Relaxed structures from a DFT study of S on O's site in Ta2O5 (C2/c)

They can include metastable forms and reference structures, such as a clean host or a free molecule. Learned potentials proposed many of the starting structures, and made any amorphous part.

A periodic cell (O119STa48, charge +3, atomic moments summing to 0.7 μB), relaxed in r2SCAN:
168
Lattice="-12.8228 0 -0.0563 -3.7247 7.3006 -10.7666 -3.7247 -7.3006 -10.7666" pbc="T T T"
O -17.699 -0.317 -20.862
S -7.619 -0.029 -20.742
O -10.584 -0.35 -19.566
O -13.078 0.271 -19.026
O -15.911 -0.243 -18.675
O -12.056 -2.081 -18.189
O -18.405 0.369 -18.185
Ta -10.211 -1.212 -17.611
O -8.42 -0.472 -17.601
Ta -16.561 1.234 -17.497
Ta -13.055 1.23 -17.455
O -14.814 1.978 -17.473
Ta -6.647 -1.167 -17.391
O -17.635 -2.072 -16.869
O -11.227 0.355 -16.873
O -17.632 2.782 -16.868
O -7.332 -2.674 -16.301
O -13.742 -0.266 -16.339
O -7.321 2.158 -16.298
O -10.216 -2.16 -16.042
O -16.582 0.274 -15.958
O -10.22 2.712 -16.047
O -12.731 -2.767 -15.497
O -6.301 -0.335 -15.463
O -12.729 2.107 -15.498
Ta -10.866 1.204 -14.961
Ta -10.913 -3.665 -14.908
Ta -17.304 -1.272 -14.904
O -9.103 0.489 -14.851
Ta -17.298 3.67 -14.937
O -9.13 -4.365 -14.828
O -15.527 -1.959 -14.826
Ta -13.761 -1.224 -14.769
O -15.541 2.952 -14.831
Ta -13.746 3.624 -14.758
Ta -7.36 -3.661 -14.739
Ta -7.329 1.201 -14.716
O -11.907 -0.327 -14.196
O -11.943 4.529 -14.167
O -5.499 -2.806 -14.122
O -5.501 2.134 -14.128
O -14.42 0.282 -13.653
O -14.437 -4.572 -13.626
O -8.003 -2.159 -13.616
O -8.041 2.685 -13.614
O -14.445 5.171 -13.612
O -17.337 -5.163 -13.364
O -10.901 -2.673 -13.352
O -10.885 2.15 -13.356
O -17.242 4.709 -13.376
O -17.316 -0.281 -13.35
O -7.027 -4.538 -12.786
O -13.402 -2.064 -12.809
O -6.987 0.347 -12.791
O -13.419 2.793 -12.813
O -7.091 5.184 -12.808
Ta -11.535 -1.119 -12.295
Ta -11.556 3.607 -12.264
Ta -5.454 5.999 -12.286
Ta -11.59 -6.054 -12.208
Ta -8.084 -6.085 -12.154
O -9.833 -5.328 -12.169
Ta -5.157 -3.662 -12.196
O -9.766 -0.454 -12.167
Ta -5.147 1.239 -12.203
O -16.208 1.961 -12.166
Ta -14.408 -3.582 -12.075
O -16.216 -2.95 -12.138
Ta -14.441 1.231 -12.074
O -9.815 4.379 -12.141
Ta -7.995 -1.198 -12.048
Ta -8.098 3.555 -11.992
Ta -14.264 6.034 -12.015
O -12.573 -4.481 -11.469
O -12.586 0.372 -11.504
O -6.208 2.762 -11.462
O -12.591 5.227 -11.504
O -6.174 -2.119 -11.447
O -15.099 -0.268 -10.964
O -15.031 -5.129 -10.925
O -8.701 -2.671 -10.927
O -8.749 2.104 -10.922
O -15.144 4.647 -10.938
O -8.707 7.048 -10.946
O -11.506 -2.063 -10.674
O -11.579 2.713 -10.66
O -5.26 5.11 -10.679
O -11.543 -7.037 -10.647
O -5.112 -4.692 -10.635
O -5.16 0.278 -10.623
O -7.759 -5.181 -10.125
O -14.059 -2.755 -10.116
O -7.673 -0.346 -10.086
O -14.093 2.114 -10.132
O -7.705 4.494 -10.11
Ta -6.134 -5.989 -9.569
Ta -12.157 -3.498 -9.601
O -10.453 -4.348 -9.455
Ta -5.821 -1.212 -9.515
Ta -12.268 1.216 -9.542
Ta -5.861 3.592 -9.512
Ta -12.2 6.091 -9.464
O -4.056 -1.946 -9.417
Ta -15.118 -1.219 -9.381
O -10.495 0.483 -9.432
O -4.059 2.95 -9.43
Ta -15.11 3.645 -9.372
O -10.452 5.331 -9.447
Ta -8.697 6.06 -9.384
Ta -14.711 -5.931 -9.312
Ta -8.74 -3.544 -9.309
Ta -8.724 1.153 -9.31
O -13.082 -5.147 -8.751
O -6.849 -2.773 -8.774
O -13.275 -0.327 -8.798
O -6.867 2.075 -8.772
O -13.247 4.547 -8.801
O -2.982 -4.69 -8.224
O -9.399 -2.096 -8.228
O -2.949 0.294 -8.232
O -9.363 2.695 -8.237
O -2.931 5.182 -8.224
O -5.836 -5.157 -7.973
O -12.207 -2.642 -7.974
O -12.26 2.179 -7.973
O -5.831 4.601 -7.97
O -5.843 -0.268 -7.932
O -14.756 -2.118 -7.454
O -14.766 2.817 -7.45
O -8.331 -4.505 -7.432
O -8.359 0.354 -7.392
Ta -12.936 -1.176 -6.865
Ta -12.899 3.683 -6.85
Ta -6.515 -3.595 -6.838
O -4.714 -2.947 -6.76
Ta -6.504 1.238 -6.818
O -11.131 4.386 -6.758
Ta -2.951 -3.663 -6.654
O -11.163 -0.45 -6.728
Ta -2.96 1.277 -6.669
O -4.737 1.967 -6.748
Ta -9.351 3.678 -6.676
Ta -9.403 -1.154 -6.612
O -7.535 -2.084 -6.092
O -13.962 0.357 -6.124
O -7.529 2.784 -6.088
O -3.669 -0.276 -5.619
O -10.05 -2.683 -5.545
O -10.047 2.177 -5.544
O -12.938 -2.147 -5.294
O -12.927 2.697 -5.286
O -6.52 0.278 -5.246
O -2.62 -2.781 -4.72
O -9.034 -0.333 -4.712
O -2.629 2.088 -4.716
Ta -13.605 1.199 -4.189
O -5.436 -1.968 -4.099
Ta -7.196 -1.219 -4.135
Ta -3.681 -1.236 -4.078
O -11.838 0.488 -4.008
Ta -10.059 1.23 -3.972
O -1.837 -0.351 -3.406
O -8.212 2.098 -3.397
O -4.364 0.25 -2.938
O -7.209 -0.265 -2.563
O -9.726 0.371 -2.01
O -12.644 -0.346 -0.783
O -2.552 0.344 -0.771

A periodic cell (O119STa48, charge +6), relaxed in r2SCAN:
168
Lattice="-12.8228 0 -0.0563 -3.7247 7.3006 -10.7666 -3.7247 -7.3006 -10.7666" pbc="T T T"
O -17.874 -0.332 -20.871
O -10.61 -0.279 -19.527
O -13.078 0.257 -18.976
O -16.008 -0.244 -18.724
O -11.93 -2.127 -18.204
O -18.491 0.334 -18.202
Ta -10.324 -1.099 -17.514
O -8.437 -0.495 -17.527
Ta -16.618 1.202 -17.515
O -14.881 1.973 -17.494
Ta -13.118 1.29 -17.428
Ta -6.654 -1.057 -17.148
O -17.679 -2.058 -16.89
O -17.672 2.746 -16.878
O -11.245 0.393 -16.821
O -7.342 -2.715 -16.351
O -13.734 -0.269 -16.352
O -7.354 2.156 -16.273
O -10.188 -2.184 -16.067
O -16.632 0.224 -15.979
O -10.249 2.747 -16.009
O -12.694 -2.771 -15.525
O -12.76 2.102 -15.491
O -6.363 -0.328 -15.433
Ta -10.892 -3.698 -14.908
Ta -17.215 -1.366 -14.924
Ta -10.903 1.297 -14.873
Ta -17.328 3.641 -14.93
O -9.113 -4.386 -14.815
O -15.475 -2.026 -14.849
Ta -13.703 -1.233 -14.786
O -9.146 0.526 -14.811
O -15.567 2.93 -14.844
Ta -7.354 -3.667 -14.744
Ta -13.795 3.652 -14.745
Ta -7.413 1.304 -14.637
O -11.914 -0.313 -14.186
O -5.492 -2.817 -14.142
O -5.51 2.08 -14.124
O -11.961 4.517 -14.149
O -14.449 0.258 -13.711
O -14.43 -4.574 -13.638
O -7.983 -2.159 -13.634
O -8.056 2.774 -13.579
O -14.461 5.157 -13.633
O -17.325 -5.143 -13.394
O -10.885 -2.675 -13.367
O -17.268 -0.358 -13.358
O -10.887 2.198 -13.281
O -17.342 4.596 -13.324
O -7.012 -4.559 -12.781
O -13.393 -2.071 -12.821
O -6.993 0.359 -12.784
O -13.428 2.78 -12.803
O -6.999 5.243 -12.761
Ta -11.521 -1.139 -12.307
Ta -5.101 1.129 -12.28
Ta -11.608 -6.052 -12.217
O -9.823 -5.361 -12.165
Ta -5.154 -3.675 -12.182
O -16.224 -2.945 -12.165
O -9.759 -0.453 -12.168
O -16.197 1.923 -12.182
Ta -11.644 3.676 -12.19
Ta -8.079 -6.092 -12.137
Ta -14.42 -3.583 -12.078
Ta -7.999 -1.215 -12.052
Ta -14.432 1.178 -12.13
O -9.847 4.429 -12.095
Ta -14.454 6.106 -12.056
Ta -8.106 3.763 -12
O -12.584 -4.483 -11.478
O -12.583 0.364 -11.511
O -6.094 2.823 -11.49
O -12.621 5.25 -11.455
O -6.175 -2.133 -11.45
O -15.099 -0.292 -10.99
O -15.084 4.561 -10.97
O -15.084 -5.131 -10.948
O -8.716 -2.669 -10.932
O -8.613 2.225 -10.874
O -8.687 7.05 -10.915
O -11.511 -2.059 -10.664
O -11.618 -7.001 -10.619
O -5.067 -4.721 -10.621
O -5.189 0.296 -10.628
O -11.621 2.719 -10.624
O -4.866 5.235 -10.448
O -14.113 2.037 -10.154
O -7.773 -5.146 -10.099
O -14.075 -2.764 -10.128
O -7.672 -0.335 -10.095
O -7.547 4.561 -10.106
Ta -5.904 3.356 -9.691
Ta -6.177 -5.908 -9.556
Ta -12.176 -3.491 -9.616
Ta -12.25 1.152 -9.559
Ta -5.834 -1.216 -9.508
O -10.478 0.464 -9.473
Ta -12.236 6.101 -9.542
O -10.477 -4.353 -9.444
O -4.07 -1.945 -9.432
Ta -15.132 -1.222 -9.392
O -4.079 2.941 -9.408
Ta -15.041 3.515 -9.449
O -10.473 5.373 -9.422
Ta -14.768 -5.931 -9.339
Ta -8.786 -3.49 -9.282
Ta -8.73 1.157 -9.347
Ta -8.7 6.098 -9.339
S -4.566 5.869 -9.074
O -13.178 -5.158 -8.795
O -6.868 -2.764 -8.769
O -13.277 -0.348 -8.808
O -13.381 4.573 -8.8
O -6.823 2.076 -8.72
O -3.216 5.371 -8.519
O -9.333 2.697 -8.25
O -5.549 4.929 -8.259
O -3.067 -4.739 -8.221
O -9.429 -2.052 -8.233
O -2.949 0.29 -8.233
O -12.241 -2.672 -7.967
O -12.302 2.181 -8.008
O -5.859 -5.137 -7.935
O -5.847 -0.281 -7.917
O -14.779 -2.138 -7.461
O -14.826 2.865 -7.473
O -8.367 -4.485 -7.416
O -8.359 0.371 -7.401
Ta -12.954 -1.206 -6.851
Ta -12.899 3.7 -6.936
Ta -6.531 -3.577 -6.815
Ta -6.503 1.179 -6.753
O -11.126 4.383 -6.814
Ta -2.977 -3.677 -6.67
O -4.728 -2.941 -6.742
O -11.184 -0.46 -6.735
Ta -2.977 1.255 -6.659
O -4.75 1.95 -6.732
Ta -9.354 3.63 -6.663
Ta -9.416 -1.131 -6.59
O -7.548 -2.065 -6.082
O -13.955 0.374 -6.136
O -7.51 2.766 -6.082
O -10.058 -2.683 -5.553
O -3.643 -0.275 -5.559
O -10.032 2.176 -5.558
O -12.968 -2.154 -5.266
O -12.904 2.775 -5.317
O -6.497 0.259 -5.178
O -2.635 -2.802 -4.713
O -9.027 -0.329 -4.704
O -2.611 2.097 -4.725
Ta -13.556 1.302 -4.262
O -5.442 -1.991 -4.063
Ta -7.221 -1.245 -4.092
O -11.823 0.508 -4.093
Ta -3.699 -1.29 -4.035
Ta -10.063 1.225 -3.957
O -1.769 -0.319 -3.392
O -8.195 2.093 -3.39
O -4.317 0.236 -2.903
O -7.209 -0.288 -2.525
O -9.717 0.361 -2.03
Ta -1.465 -1.066 -1.668
O -12.531 -0.472 -1.327
O -2.463 0.314 -0.652

A periodic cell (O119STa48, charge +5, atomic moments summing to 0.7 μB), relaxed in r2SCAN:
168
Lattice="-12.8228 0 -0.0563 -3.7247 7.3006 -10.7666 -3.7247 -7.3006 -10.7666" pbc="T T T"
O -17.83 -0.323 -20.846
O -10.531 -0.345 -19.58
O -13.052 0.283 -19.042
O -15.941 -0.236 -18.696
O -12.043 -2.082 -18.214
O -18.435 0.366 -18.2
Ta -10.198 -1.211 -17.615
O -8.415 -0.474 -17.594
Ta -16.583 1.222 -17.487
O -14.835 1.959 -17.486
Ta -6.647 -1.178 -17.385
Ta -13.069 1.228 -17.45
O -17.631 -2.065 -16.877
O -11.231 0.348 -16.879
O -17.65 2.776 -16.859
O -13.747 -0.282 -16.357
O -7.335 -2.678 -16.293
O -7.33 2.153 -16.287
O -10.21 -2.167 -16.046
O -16.59 0.265 -15.955
O -10.24 2.708 -16.042
O -12.728 -2.775 -15.511
O -6.301 -0.345 -15.454
O -12.746 2.088 -15.508
Ta -10.859 1.191 -14.973
Ta -10.907 -3.66 -14.911
Ta -17.313 -1.281 -14.887
Ta -17.319 3.638 -14.941
O -9.131 -4.378 -14.82
O -15.534 -1.969 -14.834
Ta -13.769 -1.24 -14.782
O -9.106 0.476 -14.847
O -15.569 2.935 -14.832
Ta -13.765 3.589 -14.764
Ta -7.369 -3.66 -14.734
Ta -7.331 1.187 -14.711
O -11.913 -0.336 -14.202
O -11.975 4.509 -14.159
O -5.502 -2.816 -14.109
O -5.511 2.115 -14.12
O -14.428 0.276 -13.681
O -14.451 -4.568 -13.631
O -8.001 -2.163 -13.612
O -8.027 2.683 -13.595
O -14.472 5.153 -13.637
O -17.352 -5.168 -13.391
O -10.883 2.134 -13.357
O -10.904 -2.684 -13.346
O -17.315 -0.281 -13.336
O -17.299 4.651 -13.33
O -7.029 -4.563 -12.777
O -13.414 -2.073 -12.816
O -6.989 0.355 -12.767
O -13.426 2.784 -12.816
O -7.092 5.212 -12.84
Ta -11.538 -1.112 -12.32
Ta -11.548 3.577 -12.265
Ta -8.095 -6.1 -12.169
Ta -11.608 -6.03 -12.223
O -9.833 -5.346 -12.178
Ta -5.164 -3.681 -12.182
O -9.768 -0.455 -12.172
Ta -5.142 1.238 -12.197
O -16.205 1.951 -12.163
Ta -14.429 -3.583 -12.066
O -16.234 -2.954 -12.143
Ta -14.439 1.205 -12.098
O -9.804 4.363 -12.121
Ta -14.243 6.023 -12.066
Ta -8.001 -1.202 -12.041
Ta -8.085 3.551 -11.979
O -12.585 -4.473 -11.473
O -12.594 0.369 -11.511
O -12.59 5.225 -11.507
O -6.178 -2.141 -11.433
O -6.137 2.861 -11.446
O -15.11 -0.281 -10.981
O -15.071 -5.141 -10.931
O -8.714 -2.675 -10.929
O -8.689 2.12 -10.885
O -15.121 4.641 -10.917
O -8.686 7.053 -10.95
O -11.512 -2.038 -10.669
O -11.587 2.701 -10.654
O -11.618 -7.015 -10.65
O -5.059 -4.756 -10.638
O -5.188 0.296 -10.607
O -5.029 5.399 -10.52
S -3.933 6.417 -10.208
O -7.766 -5.173 -10.116
O -14.075 -2.759 -10.122
O -7.688 -0.355 -10.077
O -14.101 2.089 -10.133
O -7.588 4.552 -10.135
Ta -6.16 -5.944 -9.569
Ta -12.161 -3.462 -9.622
O -10.476 -4.348 -9.461
Ta -5.836 -1.212 -9.505
Ta -12.29 1.199 -9.54
O -4.08 2.987 -9.463
Ta -5.925 3.51 -9.465
O -10.45 5.366 -9.457
Ta -12.205 6.108 -9.492
O -4.073 -1.95 -9.417
Ta -15.138 -1.214 -9.389
O -10.511 0.459 -9.446
Ta -15.108 3.592 -9.366
Ta -8.685 6.084 -9.37
Ta -14.719 -5.907 -9.304
Ta -8.771 -3.518 -9.293
Ta -8.762 1.11 -9.288
O -13.13 -5.135 -8.779
O -6.875 -2.767 -8.77
O -13.292 -0.337 -8.798
O -13.248 4.552 -8.81
O -6.845 2.048 -8.74
O -2.96 0.306 -8.25
O -9.342 2.694 -8.252
O -3.048 -4.719 -8.225
O -9.44 -2.074 -8.24
O -2.949 5.153 -8.213
O -5.868 -5.132 -7.968
O -12.235 -2.659 -7.962
O -12.264 2.183 -7.98
O -5.828 4.597 -7.976
O -5.86 -0.286 -7.907
O -14.782 -2.127 -7.458
O -14.764 2.816 -7.46
O -8.359 -4.493 -7.426
O -8.376 0.353 -7.385
Ta -12.966 -1.199 -6.857
Ta -12.87 3.744 -6.919
Ta -6.545 -3.583 -6.825
Ta -6.502 1.199 -6.77
O -11.109 4.408 -6.795
Ta -2.985 -3.673 -6.666
O -4.733 -2.943 -6.748
O -11.197 -0.458 -6.723
Ta -2.969 1.278 -6.677
O -4.75 1.965 -6.748
Ta -9.328 3.671 -6.685
Ta -9.443 -1.161 -6.599
O -7.571 -2.077 -6.091
O -13.974 0.372 -6.136
O -7.528 2.77 -6.089
O -3.71 -0.283 -5.651
O -10.056 2.184 -5.564
O -10.07 -2.696 -5.543
O -12.985 -2.144 -5.265
O -12.879 2.774 -5.305
O -6.517 0.27 -5.193
O -2.663 -2.783 -4.722
O -9.055 -0.332 -4.709
O -2.625 2.094 -4.735
Ta -13.553 1.325 -4.286
Ta -3.802 -1.292 -4.151
O -5.517 -2.022 -4.135
Ta -7.278 -1.221 -4.114
O -11.843 0.499 -4.044
Ta -10.079 1.26 -3.977
O -1.819 -0.33 -3.484
O -8.218 2.094 -3.395
O -4.339 0.211 -2.947
O -7.23 -0.282 -2.538
O -9.738 0.366 -2.023
Ta -1.764 -1.162 -1.82
O -12.617 -0.489 -0.966
O -2.505 0.325 -0.746

A periodic cell (O119STa48, charge -1, atomic moments summing to 0.8 μB), relaxed in r2SCAN:
168
Lattice="-12.8228 0 -0.0563 -3.7247 7.3006 -10.7666 -3.7247 -7.3006 -10.7666" pbc="T T T"
O -17.719 -0.309 -20.921
S -7.787 -0.113 -20.176
O -10.679 -0.307 -19.513
O -13.14 0.274 -18.998
O -15.955 -0.26 -18.727
O -12.091 -2.092 -18.173
O -18.435 0.355 -18.168
Ta -10.24 -1.179 -17.613
Ta -16.624 1.232 -17.596
O -14.857 1.967 -17.509
Ta -6.679 -1.163 -17.4
O -8.474 -0.501 -17.375
Ta -13.091 1.244 -17.44
O -17.65 -2.078 -16.868
O -11.259 0.363 -16.852
O -17.66 2.781 -16.887
O -7.333 -2.686 -16.273
O -13.764 -0.261 -16.317
O -7.35 2.167 -16.294
O -10.269 -2.173 -16.048
O -16.622 0.276 -16.022
O -10.238 2.717 -16.022
O -12.76 -2.78 -15.492
O -6.321 -0.34 -15.456
O -12.749 2.099 -15.483
Ta -10.907 -3.659 -14.919
Ta -17.31 -1.238 -14.932
Ta -10.91 1.209 -14.912
Ta -17.319 3.633 -14.941
O -9.133 -4.368 -14.827
O -15.536 -1.945 -14.838
Ta -13.763 -1.231 -14.755
O -9.135 0.504 -14.8
O -15.542 2.932 -14.838
Ta -7.355 -3.666 -14.725
Ta -7.356 1.202 -14.722
Ta -13.768 3.643 -14.745
O -11.925 -0.338 -14.176
O -11.914 4.522 -14.174
O -5.514 -2.776 -14.144
O -5.513 2.087 -14.144
O -14.435 -4.584 -13.644
O -8.027 -2.161 -13.606
O -14.434 0.271 -13.634
O -8.023 2.706 -13.61
O -14.404 5.127 -13.616
O -17.323 -5.132 -13.372
O -17.317 -0.272 -13.361
O -17.338 4.615 -13.394
O -10.909 -2.687 -13.349
O -10.91 2.168 -13.338
O -7.012 -4.52 -12.779
O -13.415 -2.076 -12.806
O -7.004 0.345 -12.783
O -13.415 2.779 -12.801
O -7.022 5.221 -12.797
Ta -11.581 -6.057 -12.224
O -9.814 -5.335 -12.155
Ta -5.169 -3.624 -12.206
O -16.213 -2.911 -12.165
Ta -11.572 -1.182 -12.235
Ta -5.163 1.234 -12.201
O -16.21 1.95 -12.161
Ta -11.575 3.674 -12.22
Ta -5.172 6.134 -12.21
Ta -8.047 -6.068 -12.068
Ta -14.438 -3.614 -12.076
O -9.799 -0.477 -12.136
Ta -14.434 1.241 -12.068
O -9.799 4.38 -12.139
Ta -8.024 -1.192 -12.042
Ta -8.025 3.68 -12.041
Ta -14.433 6.125 -12.049
O -12.601 -4.51 -11.484
O -6.186 -2.08 -11.459
O -12.593 0.352 -11.49
O -6.212 2.747 -11.469
O -12.582 5.209 -11.491
O -15.117 -5.121 -10.978
O -15.105 -0.266 -10.953
O -8.704 -2.682 -10.923
O -8.707 2.167 -10.928
O -15.119 4.647 -10.906
O -8.716 7.039 -10.939
O -11.534 -7.025 -10.666
O -11.574 -2.145 -10.662
O -11.575 2.702 -10.654
O -5.205 5.032 -10.731
O -5.173 -4.583 -10.629
O -5.165 0.271 -10.628
O -7.741 -5.201 -10.113
O -14.093 -2.774 -10.119
O -7.678 -0.339 -10.094
O -14.082 2.083 -10.125
O -7.689 4.523 -10.098
Ta -5.916 -6.029 -9.517
Ta -12.239 -3.644 -9.547
Ta -5.839 -1.23 -9.516
Ta -12.246 1.203 -9.538
Ta -5.842 3.616 -9.529
Ta -12.248 6.078 -9.538
Ta -15.032 -6.025 -9.38
O -10.474 -4.362 -9.45
Ta -8.709 -3.644 -9.352
O -4.064 -1.94 -9.421
Ta -15.111 -1.23 -9.383
O -10.475 0.486 -9.45
Ta -8.704 1.204 -9.361
O -4.064 2.915 -9.421
Ta -15.107 3.616 -9.37
O -10.474 5.357 -9.45
Ta -8.7 6.08 -9.36
O -13.208 -5.2 -8.786
O -6.857 -2.771 -8.778
O -13.272 -0.338 -8.805
O -6.865 2.087 -8.774
O -13.257 4.523 -8.801
O -2.952 -4.581 -8.213
O -9.375 -2.147 -8.235
O -2.962 0.268 -8.214
O -9.373 2.7 -8.243
O -2.919 5.025 -8.11
O -12.243 -2.681 -7.976
O -12.239 2.168 -7.97
O -5.828 4.651 -7.994
O -5.831 -5.117 -7.923
O -5.843 -0.263 -7.946
O -8.346 -4.512 -7.414
O -14.762 -2.08 -7.438
O -8.354 0.351 -7.408
O -14.733 2.742 -7.429
Ta -12.923 -1.192 -6.857
Ta -12.924 3.679 -6.857
Ta -6.51 -3.613 -6.822
O -11.149 -0.476 -6.761
Ta -6.513 1.241 -6.829
O -11.148 4.379 -6.759
O -4.734 -2.911 -6.733
Ta -9.376 -1.182 -6.663
O -4.737 1.95 -6.737
Ta -9.373 3.675 -6.677
Ta -2.956 -3.623 -6.635
Ta -2.962 1.235 -6.642
O -7.533 -2.074 -6.091
O -13.944 0.346 -6.116
O -7.532 2.78 -6.097
O -10.038 2.167 -5.559
O -10.039 -2.688 -5.55
O -3.633 -0.274 -5.539
O -12.923 -2.16 -5.292
O -6.515 0.273 -5.262
O -12.927 2.707 -5.288
O -2.614 -2.777 -4.699
O -9.025 -0.339 -4.722
O -2.615 2.086 -4.699
Ta -13.594 1.202 -4.177
O -5.414 -1.945 -4.061
Ta -7.187 -1.232 -4.142
O -11.815 0.504 -4.097
Ta -3.64 -1.236 -3.967
Ta -10.04 1.21 -3.986
O -1.805 -0.339 -3.39
O -8.2 2.099 -3.415
O -4.326 0.275 -2.876
O -7.184 -0.26 -2.58
O -9.689 0.363 -2.046
O -12.476 -0.5 -1.514
O -2.51 0.354 -0.729

A periodic cell (O49STa20, charge +6), relaxed in r2SCAN:
70
Lattice="6.4114 -7.3006 0.0282 -7.7548 -2.4335 5.341 -5.068 -7.3006 -5.3974" pbc="T T T"
Ta -1.06 -13.268 -4.205
Ta -3.683 -10.978 -3.948
Ta -3.264 -5.93 -3.899
O -1.759 -14.932 -3.373
O -1.895 -10.041 -3.351
S -5.888 -8.609 -3.197
O -4.507 -9.273 -2.955
O 2.003 -12.05 -2.836
O -6.899 -9.738 -2.801
O -0.788 -12.489 -2.537
O -0.726 -7.608 -2.543
O -3.328 -11.753 -2.038
O 3.134 -9.442 -2.033
O -3.243 -6.978 -2.031
O -5.999 -7.896 -1.73
Ta -1.427 -10.968 -1.513
O -6.094 -12.623 -1.353
O 0.32 -10.208 -1.433
Ta -8.059 -8.46 -1.356
Ta -1.306 -6.206 -1.384
Ta 2.119 -6.119 -1.388
Ta -4.357 -13.345 -1.291
Ta 2.043 -10.952 -1.323
O 0.379 -5.351 -1.336
Ta -4.043 -8.409 -0.918
O -2.419 -14.193 -0.655
O -8.881 -11.857 -0.656
O -2.419 -9.353 -0.679
O -2.399 -4.576 -0.748
O 3.942 -6.96 -0.633
O -4.921 -14.878 -0.164
O -4.962 -9.977 -0.224
O 1.458 -7.573 -0.18
O -4.898 -5.104 -0.122
O 1.41 -2.695 -0.109
O -7.82 -9.464 0.134
O -7.746 -14.428 0.176
O -1.386 -11.777 0.16
O -1.404 -7.074 0.223
O -1.367 -2.187 0.161
O -3.909 -12.512 0.644
O -3.892 -2.79 0.624
O -10.362 -10.062 0.65
O -3.934 -7.601 0.75
O 2.38 -5.199 0.693
Ta -2.193 -3.854 1.005
Ta -8.48 -11.031 1.208
O -6.709 -6.791 1.244
Ta -8.42 -5.925 1.202
O -6.727 -11.731 1.283
Ta -4.96 -10.997 1.348
O -0.24 -9.306 1.432
Ta -1.966 -8.584 1.411
Ta 1.501 -8.518 1.383
O -0.373 -4.353 1.382
Ta -5.021 -5.973 1.515
O -3.117 -10.075 2.004
O -9.419 -7.603 1.965
O -3.101 -5.163 2.091
O -5.663 -9.48 2.405
O 0.842 -7.051 2.564
O -5.675 -4.533 2.569
O -8.463 -5.117 2.839
O -2.052 -7.568 2.913
O -4.603 -6.959 3.371
O -4.508 -2.124 3.379
Ta -2.809 -10.956 3.927
Ta -2.776 -6.081 4.002
O -1.053 -10.181 4.135
Ta -5.716 -3.61 4.196

A periodic cell (O49STa20, charge +6), relaxed in r2SCAN:
70
Lattice="6.4114 -7.3006 0.0282 -7.7548 -2.4335 5.341 -5.068 -7.3006 -5.3974" pbc="T T T"
S -5.486 -8.275 -4.527
Ta -1.018 -13.334 -4.113
Ta -3.652 -11.019 -4.016
Ta -3.256 -5.881 -3.906
O -4.616 -8.996 -3.531
O -1.774 -14.987 -3.374
O -1.949 -9.973 -3.358
O 2.006 -12.042 -2.809
O -0.862 -12.416 -2.551
O -7.215 -10.011 -2.558
O -0.736 -7.518 -2.478
O -3.354 -11.716 -2.056
O 3.096 -9.447 -2.012
O -3.243 -6.939 -2.036
Ta -1.481 -10.826 -1.499
O -6.054 -7.751 -1.472
O -6.076 -12.704 -1.356
O 0.32 -10.221 -1.399
Ta -7.85 -8.501 -1.427
Ta 2.1 -6.19 -1.352
Ta -4.278 -13.364 -1.321
Ta -1.354 -6.012 -1.328
O 0.392 -5.338 -1.291
Ta 2.02 -11.066 -1.204
Ta -4.287 -8.26 -1.056
O -2.419 -14.195 -0.676
O -8.863 -11.85 -0.7
O -2.491 -9.301 -0.696
O 3.938 -6.998 -0.678
O -2.425 -4.47 -0.675
O -4.997 -10.006 -0.397
O -4.919 -14.869 -0.169
O 1.455 -7.624 -0.158
O 1.521 -2.847 -0.225
O -4.966 -5.173 -0.095
O -1.409 -11.749 0.137
O -7.718 -14.515 0.18
O -7.839 -9.44 0.157
O -1.416 -6.968 0.248
O -1.389 -2.017 0.286
O -3.94 -12.474 0.654
O -10.315 -10.037 0.674
O -4.013 -7.615 0.679
O 2.408 -5.269 0.708
O -3.913 -2.808 0.656
Ta -8.426 -5.911 1.124
O -6.787 -11.74 1.236
Ta -5.078 -10.968 1.165
Ta -2.006 -8.514 1.237
Ta -8.508 -10.903 1.299
O -6.761 -6.813 1.325
O -0.322 -9.301 1.416
Ta 1.46 -8.558 1.442
O -0.379 -4.282 1.359
Ta -2.243 -3.792 1.357
Ta -5.062 -6.04 1.585
O -3.147 -10.074 1.942
O -9.434 -7.53 2.007
O -3.145 -5.289 2.103
O -5.642 -9.522 2.396
O 0.81 -7.022 2.515
O -5.701 -4.501 2.542
O -8.421 -5.054 2.821
O -2.114 -7.65 2.871
O -4.633 -7.005 3.384
O -4.626 -2.086 3.392
Ta -3.062 -10.972 3.629
Ta -2.72 -6.201 4.014
Ta -5.461 -3.689 4.206
O -7.513 -3.071 4.782
